Relaxed structures from a DFT study of Sc on Ga's site next to a vacancy of N in GaN (P63mc)

They can include metastable forms and reference structures, such as a clean host or a free molecule. Learned potentials proposed many of the starting structures, and made any amorphous part.

A periodic cell (Ga77N77Sc, charge +1), relaxed in HSE06:
155
Lattice="11.1438 -2.7574 5.1846 -1.592 -8.2721 10.3692 6.3679 -5.5148 -10.3692" pbc="T T T"
N 7.963 -6.439 -8.396
Ga 6.358 -7.354 -7.781
N 6.357 -7.356 -5.828
N 12.745 -7.357 -5.827
N 4.778 -4.596 -5.822
N 9.552 -7.377 -5.74
Ga 6.362 -9.189 -5.192
Ga 4.764 -6.432 -5.186
Ga 7.924 -6.415 -5.194
Ga 11.18 -6.415 -5.194
N 6.403 -9.185 -3.234
N 12.698 -9.185 -3.233
N 15.907 -9.191 -3.231
N 4.756 -6.433 -3.233
N 7.898 -6.396 -3.246
N 11.204 -6.396 -3.247
N 3.18 -3.679 -3.228
N 6.357 -3.665 -3.229
Sc 9.552 -7.417 -2.671
Ga 7.96 -10.159 -2.605
Ga 11.142 -10.161 -2.605
Ga 4.781 -10.115 -2.593
Ga 14.32 -10.114 -2.593
Ga 15.93 -7.352 -2.591
Ga 6.337 -7.338 -2.586
Ga 12.766 -7.338 -2.586
Ga 4.771 -4.593 -2.59
Ga 7.946 -4.568 -2.588
N 7.973 -10.107 -0.66
N 11.129 -10.107 -0.66
N 6.373 -12.87 -0.636
N 4.783 -10.11 -0.644
N 14.318 -10.11 -0.643
N 3.182 -7.354 -0.64
N 6.366 -7.351 -0.638
N 9.551 -7.357 -0.62
N 12.737 -7.351 -0.637
N 4.775 -4.595 -0.633
N 7.959 -4.592 -0.636
N 11.144 -4.594 -0.637
N 3.183 -1.84 -0.63
Ga 7.964 -11.956 -0.002
Ga 11.143 -11.957 -0.002
Ga 4.779 -11.949 -0.001
Ga 14.327 -11.949 -0.001
Ga 3.186 -9.192 -0.004
Ga 6.367 -9.188 -0.006
Ga 9.551 -9.193 0.023
Ga 12.733 -9.187 -0.005
Ga 4.77 -6.434 0
Ga 7.955 -6.427 0.007
Ga 11.148 -6.428 0.009
Ga 14.331 -6.433 0.004
Ga 3.183 -3.677 0.004
Ga 6.367 -3.676 0.002
Ga 1.594 -0.923 0.009
N 7.963 -11.946 1.947
N 11.148 -11.947 1.948
N 3.189 -9.194 1.949
N 6.373 -9.195 1.945
N 12.726 -9.193 1.947
N 9.545 -14.71 1.974
N 4.782 -11.951 1.951
N 14.338 -11.949 1.952
N 9.55 -9.195 1.961
N 1.595 -6.434 1.955
N 4.776 -6.439 1.955
N 7.958 -6.433 1.958
N 11.145 -6.433 1.96
N 3.184 -3.677 1.971
N 6.368 -3.678 1.958
N 9.553 -3.676 1.957
Ga 6.372 -12.863 2.588
Ga 9.555 -12.862 2.588
Ga 12.741 -12.868 2.59
Ga 4.779 -10.112 2.588
Ga 7.958 -10.112 2.597
Ga 11.143 -10.112 2.597
Ga 14.315 -10.111 2.592
Ga 3.184 -7.36 2.586
Ga 6.371 -7.358 2.589
Ga 9.552 -7.351 2.592
Ga 12.734 -7.355 2.595
Ga 1.586 -4.601 2.578
Ga 4.782 -4.604 2.578
Ga 7.962 -4.595 2.594
Ga 11.144 -4.596 2.598
Ga 3.183 -1.844 2.61
Ga 6.374 -1.839 2.589
N 14.334 -15.625 4.544
N 6.371 -12.862 4.541
N 9.554 -12.862 4.54
N 12.738 -12.868 4.543
N 1.591 -10.113 4.545
N 4.778 -10.111 4.542
N 7.961 -10.112 4.548
N 11.144 -10.109 4.547
N 3.184 -7.362 4.542
N 6.372 -7.36 4.544
N 9.552 -7.353 4.546
N 7.958 -4.596 4.55
N 12.737 -7.354 4.551
N 1.585 -4.612 4.551
N 4.782 -4.613 4.551
N 11.145 -4.594 4.554
Ga 3.184 -3.735 5.132
Ga 12.747 -14.705 5.182
Ga 4.775 -11.945 5.185
Ga 7.962 -11.947 5.186
Ga 11.15 -11.945 5.184
Ga 3.184 -9.202 5.182
Ga 6.369 -9.198 5.185
Ga 9.552 -9.191 5.184
Ga 12.735 -9.193 5.184
Ga 1.589 -6.46 5.175
Ga 4.779 -6.462 5.173
Ga 7.961 -6.437 5.181
Ga 11.143 -6.435 5.183
Ga 6.372 -3.674 5.178
Ga 9.552 -3.675 5.183
N 12.754 -14.706 7.136
N 7.961 -11.948 7.14
N 11.155 -11.937 7.137
N 3.179 -9.198 7.137
N 6.365 -9.194 7.139
N 9.55 -9.189 7.139
N 1.597 -6.451 7.131
N 4.768 -6.453 7.129
N 7.954 -6.432 7.137
N 11.142 -6.435 7.141
Ga 12.741 -12.866 7.775
Ga 9.567 -12.841 7.781
Ga 1.589 -10.116 7.782
Ga 4.771 -10.107 7.782
Ga 7.96 -10.109 7.777
Ga 11.144 -10.105 7.774
Ga -0.009 -7.365 7.781
Ga 3.182 -7.377 7.782
Ga 6.377 -7.364 7.778
Ga 9.549 -7.353 7.775
N 4.773 -10.108 9.738
N 7.96 -10.109 9.731
N 11.14 -10.115 9.73
N 3.185 -7.359 9.732
N 6.367 -7.351 9.729
N 9.553 -7.352 9.732
Ga 11.145 -11.953 10.371
Ga 7.96 -11.946 10.372
Ga 3.181 -9.198 10.38
Ga 6.368 -9.192 10.369
Ga 9.551 -9.193 10.367
N 11.144 -11.952 12.325
N 6.37 -9.19 12.322
N 9.558 -9.19 12.322
Ga 7.961 -10.11 12.96

A periodic cell (Ga77N77Sc, charge +2, net moment 1 μB), relaxed in HSE06:
155
Lattice="11.1438 -2.7574 5.1846 -1.592 -8.2721 10.3692 6.3679 -5.5148 -10.3692" pbc="T T T"
N 7.96 -6.434 -8.414
Ga 6.388 -7.359 -7.762
N 9.542 -7.358 -5.827
N 12.718 -7.367 -5.835
N 6.365 -7.349 -5.823
N 4.771 -4.599 -5.822
Ga 6.377 -9.186 -5.186
Ga 4.774 -6.435 -5.176
Ga 7.955 -6.432 -5.181
Ga 11.099 -6.429 -5.181
N 6.375 -9.187 -3.236
N 9.552 -9.191 -3.232
N 12.733 -9.192 -3.229
N 15.916 -9.19 -3.23
N 4.776 -6.437 -3.229
N 7.962 -6.434 -3.233
N 11.146 -6.437 -3.234
N 3.184 -3.68 -3.231
N 6.366 -3.679 -3.235
Ga 4.779 -10.058 -2.602
Ga 7.963 -10.108 -2.591
Ga 11.133 -10.114 -2.588
Ga 14.303 -10.119 -2.573
Ga 9.547 -7.356 -2.59
Ga 12.714 -7.368 -2.572
Ga 15.921 -7.351 -2.569
Ga 6.371 -7.347 -2.591
Ga 4.777 -4.598 -2.594
Ga 7.955 -4.598 -2.602
N 6.424 -12.9 -0.655
N 4.775 -10.047 -0.654
N 7.961 -10.11 -0.638
N 11.145 -10.107 -0.637
N 14.328 -10.108 -0.635
N 9.554 -7.352 -0.638
N 12.738 -7.354 -0.635
N 3.176 -7.336 -0.64
N 6.374 -7.344 -0.64
N 4.778 -4.599 -0.641
N 7.955 -4.599 -0.644
N 11.152 -4.603 -0.642
N 3.192 -1.852 -0.642
Sc 4.719 -11.983 -0.082
Ga 7.99 -11.944 0.004
Ga 11.146 -11.941 0
Ga 14.327 -11.944 -0.003
Ga 6.387 -9.169 0.004
Ga 9.553 -9.189 0.001
Ga 12.732 -9.192 0.006
Ga 3.189 -9.149 0.014
Ga 4.78 -6.431 -0.002
Ga 7.962 -6.437 -0.003
Ga 11.143 -6.441 0.001
Ga 14.327 -6.435 0.007
Ga 3.193 -3.685 0
Ga 6.363 -3.681 -0.01
Ga 9.551 -3.708 -0.05
Ga 1.629 -0.935 0.012
N 14.321 -11.943 1.95
N 9.545 -3.703 1.947
N 9.546 -14.704 1.952
N 4.768 -11.954 1.963
N 7.961 -11.948 1.955
N 11.143 -11.948 1.958
N 3.185 -9.188 1.956
N 6.368 -9.194 1.954
N 9.55 -9.191 1.955
N 12.732 -9.189 1.955
N 1.59 -6.432 1.956
N 4.776 -6.436 1.952
N 7.958 -6.439 1.954
N 11.141 -6.434 1.957
N 3.183 -3.678 1.952
N 6.364 -3.678 1.95
Ga 6.377 -12.867 2.601
Ga 9.55 -12.866 2.592
Ga 12.734 -12.849 2.578
Ga 4.779 -10.103 2.601
Ga 7.961 -10.109 2.595
Ga 11.141 -10.105 2.59
Ga 14.324 -10.098 2.592
Ga 6.363 -7.358 2.59
Ga 9.55 -7.357 2.59
Ga 12.737 -7.353 2.589
Ga 3.185 -7.345 2.595
Ga 1.595 -4.596 2.593
Ga 4.768 -4.602 2.589
Ga 7.937 -4.613 2.574
Ga 11.157 -4.605 2.577
Ga 3.184 -1.844 2.591
Ga 6.342 -1.849 2.574
N 6.371 -12.868 4.55
N 9.555 -12.869 4.55
N 12.752 -12.871 4.541
N 1.595 -10.114 4.547
N 4.775 -10.111 4.55
N 11.144 -10.103 4.546
N 3.183 -7.354 4.545
N 6.359 -7.36 4.545
N 9.551 -7.348 4.549
N 12.737 -7.347 4.543
N 1.591 -4.595 4.543
N 4.772 -4.598 4.543
N 7.937 -4.602 4.535
N 11.147 -4.576 4.539
N 7.961 -10.109 4.551
Ga 4.776 -11.949 5.182
Ga 7.956 -11.943 5.19
Ga 11.122 -11.921 5.19
Ga 3.186 -9.189 5.187
Ga 6.365 -9.199 5.19
Ga 9.547 -9.192 5.19
Ga 12.734 -9.183 5.189
Ga 7.942 -6.474 5.189
Ga 11.153 -6.462 5.19
Ga 1.602 -6.43 5.181
Ga 4.77 -6.437 5.184
Ga 3.179 -3.681 5.186
Ga 6.343 -3.689 5.198
Ga 12.528 -14.613 5.253
Ga 9.527 -3.899 5.253
N 12.734 -14.708 7.139
N 7.962 -11.947 7.148
N 11.148 -11.949 7.138
N 3.182 -9.19 7.138
N 6.37 -9.193 7.148
N 9.551 -9.19 7.148
N 1.599 -6.43 7.133
N 4.777 -6.432 7.136
N 7.961 -6.431 7.138
N 11.141 -6.429 7.138
Ga 9.554 -12.871 7.772
Ga 12.742 -12.844 7.793
Ga 1.601 -10.119 7.774
Ga 4.77 -10.115 7.767
Ga 7.961 -10.109 7.779
Ga 11.146 -10.106 7.778
Ga 0.048 -7.377 7.766
Ga 3.191 -7.354 7.776
Ga 6.363 -7.351 7.771
Ga 9.552 -7.351 7.78
N 4.769 -10.115 9.725
N 11.147 -10.112 9.74
N 3.199 -7.353 9.73
N 6.37 -7.344 9.727
N 9.555 -7.349 9.74
N 7.963 -10.109 9.766
Ga 6.34 -9.177 10.319
Ga 9.573 -9.18 10.346
Ga 11.148 -11.955 10.364
Ga 3.182 -9.189 10.363
N 11.145 -11.958 12.318
N 6.341 -9.182 12.316
N 9.554 -9.19 12.386
Ga 7.932 -10.126 12.644

A periodic cell (Ga77N77Sc, charge +3), relaxed in HSE06:
155
Lattice="11.1438 -2.7574 5.1846 -1.592 -8.2721 10.3692 6.3679 -5.5148 -10.3692" pbc="T T T"
N 7.952 -6.454 -8.427
Ga 6.361 -7.368 -7.761
N 9.534 -7.354 -5.833
N 12.691 -7.357 -5.828
N 6.363 -7.347 -5.823
N 4.769 -4.601 -5.827
Ga 6.386 -9.191 -5.195
Ga 4.775 -6.468 -5.155
Ga 7.952 -6.464 -5.157
Ga 11.119 -6.432 -5.189
N 6.367 -3.679 -3.264
N 6.402 -9.162 -3.247
N 9.557 -9.186 -3.234
N 12.737 -9.189 -3.236
N 15.916 -9.21 -3.245
N 4.776 -6.437 -3.224
N 7.964 -6.421 -3.229
N 11.122 -6.423 -3.24
N 3.188 -3.69 -3.226
Ga 4.781 -9.96 -2.651
Ga 14.283 -10.166 -2.594
Ga 7.976 -10.104 -2.594
Ga 11.14 -10.113 -2.594
Ga 9.544 -7.353 -2.586
Ga 12.661 -7.36 -2.591
Ga 6.38 -7.329 -2.582
Ga 4.783 -4.599 -2.591
Ga 7.959 -4.586 -2.593
Ga 15.561 -7.556 -2.471
Sc 4.776 -11.95 -0.767
N 6.511 -12.949 -0.667
N 4.776 -9.949 -0.666
N 7.962 -10.113 -0.636
N 11.147 -10.106 -0.643
N 14.328 -10.102 -0.648
N 9.555 -7.353 -0.639
N 3.164 -7.316 -0.634
N 6.387 -7.324 -0.637
N 12.738 -7.35 -0.647
N 4.788 -4.601 -0.645
N 7.961 -4.587 -0.648
N 11.145 -4.602 -0.642
N 3.206 -1.871 -0.637
Ga 8.016 -11.952 -0.021
Ga 11.166 -11.94 -0.005
Ga 14.319 -11.942 -0.011
Ga 9.56 -9.188 -0.001
Ga 12.729 -9.187 0.001
Ga 6.396 -9.149 -0.02
Ga 4.78 -6.43 -0.009
Ga 7.976 -6.418 -0.007
Ga 11.139 -6.436 0.005
Ga 14.299 -6.419 0.029
Ga 3.193 -3.701 -0.01
Ga 6.37 -3.679 -0.001
Ga 9.552 -3.691 -0.015
Ga 1.619 -0.964 -0.023
N 9.534 -14.702 1.949
N 7.979 -11.937 1.945
N 14.304 -11.916 1.938
N 3.164 -9.185 1.943
N 6.385 -9.192 1.944
N 12.726 -9.179 1.95
N 7.974 -6.438 1.946
N 3.183 -3.702 1.944
N 9.545 -3.713 1.937
N 11.159 -11.935 1.951
N 9.547 -9.194 1.954
N 1.565 -6.428 1.96
N 4.777 -6.447 1.951
N 11.144 -6.437 1.954
N 6.365 -3.682 1.954
Ga 9.62 -12.872 2.597
Ga 12.737 -12.859 2.592
Ga 7.98 -10.101 2.616
Ga 11.144 -10.099 2.597
Ga 14.308 -10.079 2.6
Ga 9.561 -7.357 2.596
Ga 12.729 -7.351 2.6
Ga 3.154 -7.292 2.592
Ga 6.396 -7.302 2.596
Ga 1.582 -4.591 2.591
Ga 4.78 -4.604 2.592
Ga 7.948 -4.612 2.594
Ga 11.143 -4.609 2.591
Ga 3.214 -1.899 2.59
Ga 6.341 -1.847 2.589
Ga 6.723 -13.071 2.717
Ga 4.774 -9.707 2.719
N 14.183 -15.704 4.515
N 6.377 -12.868 4.546
N 9.547 -12.862 4.546
N 1.596 -10.114 4.548
N 4.775 -10.106 4.548
N 3.188 -7.361 4.537
N 6.362 -7.371 4.543
N 9.552 -7.358 4.55
N 1.598 -4.593 4.539
N 4.77 -4.603 4.541
N 7.934 -4.631 4.546
N 12.734 -12.867 4.551
N 7.962 -10.109 4.556
N 11.138 -10.11 4.55
N 12.727 -7.344 4.551
N 11.14 -4.591 4.55
Ga 12.677 -14.709 5.16
Ga 4.774 -11.951 5.17
Ga 7.987 -11.923 5.222
Ga 11.142 -11.938 5.193
Ga 14.304 -11.901 5.164
Ga 3.153 -9.179 5.216
Ga 6.398 -9.186 5.223
Ga 9.56 -9.186 5.2
Ga 12.715 -9.174 5.186
Ga 7.959 -6.457 5.187
Ga 1.606 -6.424 5.173
Ga 4.779 -6.435 5.184
Ga 11.137 -6.436 5.188
Ga 3.188 -3.682 5.186
Ga 6.356 -3.684 5.175
Ga 9.519 -3.719 5.16
N 12.713 -14.694 7.125
N 11.144 -11.946 7.15
N 3.187 -9.194 7.146
N 7.966 -6.46 7.142
N 1.636 -6.423 7.121
N 4.792 -6.433 7.131
N 11.133 -6.429 7.148
N 7.961 -11.936 7.155
N 6.372 -9.202 7.157
N 9.55 -9.193 7.156
Ga 0.133 -7.427 7.717
Ga 9.548 -12.866 7.782
Ga 12.718 -12.859 7.795
Ga 1.608 -10.136 7.787
Ga 4.776 -10.121 7.778
Ga 7.969 -10.103 7.811
Ga 11.128 -10.109 7.802
Ga 3.22 -7.353 7.781
Ga 6.365 -7.361 7.781
Ga 9.555 -7.367 7.801
N 4.778 -10.119 9.724
N 3.226 -7.357 9.731
N 6.377 -7.351 9.726
N 7.973 -10.102 9.779
N 11.136 -10.106 9.776
N 9.557 -7.362 9.775
Ga 11.135 -11.963 10.361
Ga 3.191 -9.197 10.358
Ga 6.352 -9.185 10.354
Ga 9.554 -9.19 10.424
N 11.155 -11.99 12.309
N 6.326 -9.177 12.306
N 9.554 -9.19 12.531
Ga 7.831 -10.182 12.898

A periodic cell (Ga77N77Sc, charge -1, net moment 2 μB), relaxed in HSE06:
155
Lattice="11.1438 -2.7574 5.1846 -1.592 -8.2721 10.3692 6.3679 -5.5148 -10.3692" pbc="T T T"
N 7.961 -6.436 -8.423
Ga 6.371 -7.355 -7.777
N 6.369 -7.354 -5.825
N 9.555 -7.35 -5.838
N 12.734 -7.35 -5.838
N 4.782 -4.599 -5.82
Ga 6.369 -9.19 -5.185
Ga 9.554 -9.174 -5.179
Ga 4.778 -6.436 -5.182
Ga 7.97 -6.436 -5.178
Ga 11.144 -6.418 -5.1
N 6.362 -9.195 -3.231
N 9.554 -9.159 -3.226
N 12.734 -9.162 -3.225
N 15.926 -9.194 -3.232
N 4.761 -6.436 -3.227
N 7.92 -6.438 -3.232
N 3.181 -3.672 -3.224
N 6.344 -3.672 -3.23
Ga 4.776 -10.116 -2.594
Ga 7.968 -10.089 -2.594
Ga 11.143 -10.081 -2.592
Ga 14.321 -10.09 -2.592
Ga 6.357 -7.356 -2.589
Ga 15.929 -7.357 -2.59
Ga 9.628 -7.276 -2.604
Ga 12.658 -7.278 -2.604
Ga 4.766 -4.597 -2.592
Ga 7.939 -4.6 -2.601
N 6.367 -12.868 -0.643
N 4.779 -10.112 -0.64
N 7.958 -10.113 -0.64
N 11.145 -10.11 -0.635
N 14.332 -10.115 -0.638
N 3.182 -7.355 -0.633
N 6.358 -7.355 -0.633
N 9.533 -7.369 -0.599
N 12.753 -7.369 -0.599
N 4.773 -4.596 -0.636
N 7.953 -4.598 -0.639
N 11.144 -4.615 -0.592
N 3.186 -1.836 -0.64
Ga 4.774 -11.95 -0.001
Ga 14.332 -11.951 -0.004
Ga 7.958 -11.949 -0.006
Ga 11.146 -11.946 -0.005
Ga 3.187 -9.195 0.003
Ga 6.369 -9.191 0
Ga 9.549 -9.195 0.005
Ga 12.741 -9.196 0.005
Ga 11.143 -6.453 0.007
Ga 4.773 -6.434 0.004
Ga 7.955 -6.437 0.003
Ga 14.331 -6.438 0.001
Ga 3.184 -3.674 -0.001
Ga 6.368 -3.677 -0.002
Ga 9.558 -3.69 -0.006
Ga 1.59 -0.92 -0.006
N 9.553 -14.7 1.943
N 7.959 -11.948 1.946
N 11.15 -11.948 1.947
N 14.33 -11.952 1.951
N 4.787 -11.949 1.952
N 3.209 -9.188 1.956
N 6.374 -9.188 1.954
N 9.552 -9.198 1.962
N 12.735 -9.199 1.963
N 1.598 -6.421 1.959
N 4.776 -6.429 1.958
N 7.954 -6.43 1.964
N 11.141 -6.443 1.974
N 3.187 -3.672 1.951
N 6.364 -3.674 1.951
N 9.545 -3.677 1.957
Ga 6.372 -12.872 2.587
Ga 9.554 -12.863 2.587
Ga 12.739 -12.872 2.585
Ga 4.787 -10.113 2.594
Ga 7.961 -10.111 2.592
Ga 11.143 -10.112 2.595
Ga 14.322 -10.115 2.597
Ga 3.185 -7.352 2.593
Ga 6.366 -7.35 2.596
Ga 9.547 -7.355 2.593
Ga 12.734 -7.356 2.592
Ga 1.596 -4.588 2.595
Ga 4.776 -4.59 2.595
Ga 7.955 -4.591 2.596
Ga 11.143 -4.598 2.581
Ga 3.19 -1.832 2.591
Ga 6.363 -1.833 2.591
N 14.328 -15.624 4.543
N 6.361 -12.872 4.534
N 12.748 -12.871 4.533
N 9.554 -12.83 4.529
N 1.6 -10.112 4.547
N 4.779 -10.11 4.549
N 7.954 -10.098 4.541
N 11.148 -10.098 4.544
N 12.738 -7.351 4.549
N 3.186 -7.349 4.548
N 1.595 -4.591 4.55
N 4.775 -4.588 4.549
N 11.143 -4.595 4.543
N 9.547 -7.351 4.552
N 6.364 -7.346 4.551
N 7.956 -4.59 4.552
Ga 12.727 -14.708 5.191
Ga 4.777 -11.951 5.186
Ga 7.942 -11.941 5.173
Ga 11.164 -11.941 5.174
Ga 3.184 -9.19 5.183
Ga 6.367 -9.185 5.189
Ga 9.55 -9.193 5.184
Ga 12.736 -9.188 5.19
Ga 1.591 -6.431 5.183
Ga 4.774 -6.423 5.187
Ga 7.957 -6.428 5.187
Ga 11.143 -6.433 5.181
Ga 6.365 -3.659 5.191
Ga 9.552 -3.674 5.183
N 12.773 -14.711 7.137
N 7.889 -11.922 7.108
N 11.216 -11.923 7.109
N 3.183 -9.182 7.139
N 6.361 -9.174 7.141
N 9.551 -9.193 7.139
N 1.593 -6.421 7.138
N 4.774 -6.415 7.141
N 7.959 -6.423 7.142
N 11.144 -6.435 7.137
Sc 9.552 -13.091 7.659
Ga 12.757 -12.873 7.769
Ga 1.593 -10.106 7.775
Ga 4.775 -10.107 7.772
Ga 7.953 -10.118 7.769
Ga 11.15 -10.118 7.771
Ga 9.55 -7.353 7.773
Ga 0.002 -7.35 7.772
Ga 3.185 -7.342 7.773
Ga 6.365 -7.34 7.776
N 4.775 -10.11 9.727
N 7.959 -10.116 9.727
N 11.147 -10.114 9.73
N 6.37 -7.353 9.729
N 9.554 -7.357 9.729
N 3.185 -7.35 9.727
Ga 11.138 -11.961 10.363
Ga 3.185 -9.188 10.364
Ga 6.37 -9.195 10.362
Ga 9.552 -9.199 10.362
N 11.147 -11.945 12.326
N 6.368 -9.193 12.315
N 9.55 -9.195 12.319
Ga 7.957 -10.113 12.96

A periodic cell (Ga77N77Sc, charge +2, net moment 1 μB), relaxed in HSE06:
155
Lattice="11.1438 -2.7574 5.1846 -1.592 -8.2721 10.3692 6.3679 -5.5148 -10.3692" pbc="T T T"
N 7.949 -6.437 -8.43
Ga 6.365 -7.369 -7.768
N 6.366 -7.352 -5.825
N 9.541 -7.353 -5.832
N 12.71 -7.357 -5.831
N 4.773 -4.598 -5.814
Ga 6.372 -9.199 -5.188
Ga 4.776 -6.461 -5.165
Ga 7.955 -6.46 -5.165
Ga 11.129 -6.433 -5.191
N 6.376 -9.185 -3.236
N 9.555 -9.189 -3.237
N 12.738 -9.19 -3.238
N 15.926 -9.193 -3.246
N 4.777 -6.434 -3.228
N 7.961 -6.43 -3.229
N 11.137 -6.428 -3.24
N 3.186 -3.68 -3.229
N 6.369 -3.678 -3.244
Ga 4.777 -10.086 -2.618
Ga 7.966 -10.109 -2.603
Ga 11.14 -10.113 -2.598
Ga 14.3 -10.141 -2.594
Ga 9.549 -7.355 -2.592
Ga 12.696 -7.361 -2.594
Ga 6.37 -7.35 -2.592
Ga 4.778 -4.596 -2.592
Ga 7.961 -4.593 -2.59
Ga 15.717 -7.469 -2.503
N 6.433 -12.904 -0.655
N 4.776 -10.038 -0.655
N 7.964 -10.11 -0.642
N 11.148 -10.108 -0.645
N 14.33 -10.107 -0.647
N 9.556 -7.353 -0.642
N 12.74 -7.351 -0.647
N 3.175 -7.332 -0.642
N 6.379 -7.335 -0.641
N 4.783 -4.598 -0.643
N 7.963 -4.59 -0.643
N 11.145 -4.597 -0.641
N 3.199 -1.856 -0.641
Ga 8 -11.951 -0.031
Ga 14.329 -11.951 -0.005
Sc 4.776 -11.95 -0.007
Ga 11.16 -11.944 -0.009
Ga 6.388 -9.161 -0.03
Ga 9.56 -9.188 -0.006
Ga 12.734 -9.19 -0.003
Ga 4.778 -6.43 -0.009
Ga 7.971 -6.424 -0.008
Ga 11.142 -6.433 -0.001
Ga 14.305 -6.421 0.02
Ga 3.189 -3.691 -0.009
Ga 6.371 -3.678 -0.004
Ga 1.612 -0.952 -0.03
N 9.545 -14.705 1.948
N 7.957 -11.941 1.939
N 11.147 -11.942 1.947
N 14.324 -11.941 1.948
N 3.176 -9.199 1.94
N 6.374 -9.203 1.939
N 9.549 -9.194 1.949
N 12.734 -9.188 1.947
N 1.581 -6.434 1.949
N 4.775 -6.442 1.948
N 7.965 -6.437 1.946
N 11.145 -6.436 1.95
N 3.181 -3.687 1.946
N 6.365 -3.68 1.95
N 9.551 -3.685 1.949
Ga 9.59 -12.875 2.59
Ga 12.739 -12.866 2.582
Ga 7.976 -10.103 2.602
Ga 11.146 -10.105 2.589
Ga 14.321 -10.103 2.588
Ga 9.557 -7.354 2.589
Ga 12.733 -7.353 2.592
Ga 3.169 -7.317 2.592
Ga 6.381 -7.321 2.591
Ga 1.586 -4.596 2.59
Ga 4.778 -4.599 2.588
Ga 7.957 -4.597 2.584
Ga 11.144 -4.6 2.583
Ga 3.206 -1.871 2.589
Ga 6.365 -1.844 2.582
Ga 6.569 -12.984 2.683
Ga 4.775 -9.88 2.683
N 14.262 -15.661 4.529
N 9.547 -12.865 4.539
N 12.732 -12.866 4.543
N 1.593 -10.112 4.545
N 7.96 -10.11 4.545
N 11.141 -10.11 4.542
N 3.185 -7.359 4.539
N 6.364 -7.364 4.538
N 9.551 -7.356 4.542
N 12.732 -7.349 4.543
N 1.593 -4.596 4.541
N 4.772 -4.601 4.54
N 7.944 -4.615 4.54
N 11.142 -4.596 4.544
N 6.371 -12.869 4.556
N 4.775 -10.11 4.557
Ga 12.695 -14.708 5.153
Ga 4.775 -11.95 5.189
Ga 7.98 -11.932 5.207
Ga 11.141 -11.942 5.182
Ga 14.31 -11.915 5.154
Ga 3.16 -9.181 5.205
Ga 6.39 -9.184 5.207
Ga 9.558 -9.188 5.186
Ga 12.725 -9.181 5.178
Ga 1.592 -6.432 5.18
Ga 4.776 -6.435 5.182
Ga 7.959 -6.447 5.178
Ga 11.141 -6.438 5.18
Ga 3.184 -3.683 5.181
Ga 6.359 -3.682 5.174
Ga 9.529 -3.708 5.153
N 12.736 -14.697 7.123
N 11.144 -11.95 7.136
N 7.961 -11.945 7.143
N 3.186 -9.194 7.142
N 6.37 -9.195 7.144
N 9.551 -9.193 7.138
N 1.603 -6.433 7.132
N 4.782 -6.435 7.132
N 7.963 -6.443 7.132
N 11.14 -6.431 7.136
Ga 9.55 -12.866 7.78
Ga 12.72 -12.86 7.786
Ga 1.595 -10.115 7.777
Ga 4.778 -10.113 7.779
Ga 7.964 -10.107 7.789
Ga 11.136 -10.11 7.781
Ga 0.022 -7.365 7.751
Ga 3.194 -7.352 7.772
Ga 6.366 -7.356 7.778
Ga 9.553 -7.36 7.78
N 4.78 -10.114 9.727
N 7.965 -10.108 9.739
N 11.144 -10.11 9.736
N 3.209 -7.356 9.726
N 6.375 -7.353 9.727
N 9.555 -7.354 9.735
Ga 7.961 -11.949 10.363
Ga 11.136 -11.948 10.367
Ga 3.192 -9.196 10.36
Ga 6.368 -9.19 10.363
Ga 9.553 -9.191 10.378
N 11.147 -11.958 12.319
N 6.358 -9.188 12.318
N 9.553 -9.191 12.351
Ga 7.94 -10.122 12.934
